Relaxed surfaces of TiMoGa6 (Cmcm)

Miller indices refer to the conventional cell with roughly a = 5.4 Å, b = 16.7 Å, c = 5.4 Å. A slab's termination, or an adsorbate's site, needn't be the most stable one. Unless it was free, the lattice is the bulk crystal's, which may come from another functional.

A (010) slab (12 Ga, 2 Mo and 2 Ti atoms), relaxed in RPBE with the first 8 atoms held:
16
Lattice="5.4059 0 0 0 5.4083 0 0 0 21.4529" pbc="T T F"
Ga 1.396 0.041 6.026
Ga 4.01 0.041 6.026
Ga 1.396 2.664 6.026
Ga 4.01 2.664 6.026
Ga 0 1.352 8.226
Ti 0 4.056 8.232
Ga 2.703 4.056 8.259
Mo 2.703 1.352 8.525
Ga 1.352 2.708 10.585
Ga 4.054 2.708 10.585
Ga 1.352 5.404 10.585
Ga 4.054 5.404 10.585
Mo 2.703 4.056 12.59
Ti 0 1.352 12.669
Ga 2.703 1.352 13.057
Ga 0 4.056 13.074

A (010) slab (12 Ga, 2 Mo and 2 Ti atoms), relaxed in RPBE with the first 8 atoms held:
16
Lattice="5.4059 0 0 0 5.4083 0 0 0 21.4529" pbc="T T F"
Ga 2.703 1.352 5.938
Ga 0 4.056 5.919
Ti 0 1.352 6.314
Mo 2.703 4.056 6.4
Ga 1.346 0 8.414
Ga 4.06 0 8.414
Ga 1.346 2.704 8.414
Ga 4.06 2.704 8.414
Mo 2.703 1.352 10.506
Ti 0 4.056 10.715
Ga 2.703 4.056 10.714
Ga 0 1.352 10.763
Ga 1.39 0.034 12.957
Ga 4.016 0.034 12.957
Ga 1.39 2.67 12.957
Ga 4.016 2.67 12.957

A (010) slab with CO added as an adsorbate (1 C, 12 Ga, 2 Mo, 1 O and 2 Ti atoms), relaxed in RPBE with the first 8 atoms held:
18
Lattice="5.4059 0 0 0 5.4083 0 0 0 21.4529" pbc="T T F"
Ga 1.396 0.041 6.026
Ga 4.01 0.041 6.026
Ga 1.396 2.664 6.026
Ga 4.01 2.664 6.026
Ga 0 1.352 8.226
Ti 0 4.056 8.232
Ga 2.703 4.056 8.259
Mo 2.703 1.352 8.525
Ga 1.339 0.001 10.577
Ga 4.055 0 10.578
Ga 1.34 2.699 10.576
Ga 4.056 2.701 10.578
Ti 5.396 1.351 12.611
Mo 2.697 4.05 12.719
Ga 2.694 1.346 12.972
Ga 5.401 4.054 13.024
C 2.699 4.05 14.723
O 2.699 4.056 15.891

A (010) slab with CO added as an adsorbate (1 C, 12 Ga, 2 Mo, 1 O and 2 Ti atoms), relaxed in RPBE with the first 8 atoms held:
18
Lattice="5.4059 0 0 0 5.4083 0 0 0 21.4529" pbc="T T F"
Ga 1.396 0.041 6.026
Ga 4.01 0.041 6.026
Ga 1.396 2.664 6.026
Ga 4.01 2.664 6.026
Ga 0 1.352 8.226
Ti 0 4.056 8.232
Ga 2.703 4.056 8.259
Mo 2.703 1.352 8.525
Ga 1.33 0.005 10.547
Ga 4.091 2.712 10.497
Ga 4.046 0.005 10.579
Ga 1.353 2.705 10.571
Mo 2.509 4.221 12.715
Ti 0.183 1.183 12.779
Ga 2.918 1.537 12.873
Ga 5.176 3.832 12.958
C 1.583 5.159 14.155
O 0.844 0.494 14.813
